Relaxed point defects in CoNi3 (Pm-3m)

Each is one defect in a periodic cell, named by the atoms that it adds and removes. Nearby atoms may have rearranged, and its site needn't be the most stable one. Unless it was free, the lattice is the bulk crystal's, which may come from another functional.

One interstitial H atom (Co9HNi27, net moment 36.8 μB), relaxed in r2SCAN with the lattice free:
37
Lattice="10.4968 -3.4989 6.9979 3.4989 -6.9979 10.4968 10.4968 -10.4968 10.4968" pbc="T T T"
Ni 5.252 -3.503 5.251
Ni 5.253 -5.253 7.005
Ni 8.75 -7.003 8.744
Ni 7.005 -5.253 8.746
Ni 10.497 -5.254 8.746
Ni 8.75 -8.758 10.488
Co 7.01 -7.012 10.488
Co 10.492 -6.997 10.487
Ni 12.251 -10.542 12.245
Ni 7.009 -8.756 12.242
Ni 10.463 -8.756 12.244
H 12.25 -8.755 12.245
Ni 14.036 -8.755 12.247
Ni 12.25 -12.254 13.995
Co 7.009 -10.496 13.988
Co 10.492 -10.514 14.001
Co 14.008 -10.513 14.003
Co 17.489 -10.498 14.003
Ni 8.753 -8.756 13.998
Ni 12.249 -8.757 14.032
Ni 12.248 -13.967 15.745
Ni 10.492 -12.254 15.747
Ni 14.002 -12.256 15.745
Ni 17.494 -12.258 15.744
Ni 12.247 -10.513 15.745
Ni 15.749 -10.508 15.746
Co 14.006 -13.996 17.502
Co 17.498 -14.004 17.494
Ni 12.246 -12.254 17.497
Ni 15.752 -12.254 17.49
Co 13.993 -10.513 17.485
Ni 13.999 -15.753 19.243
Ni 15.752 -13.996 19.242
Ni 19.248 -14.008 19.24
Ni 15.749 -15.752 20.956
Ni 19.246 -15.753 20.989
Ni 19.248 -17.503 22.742
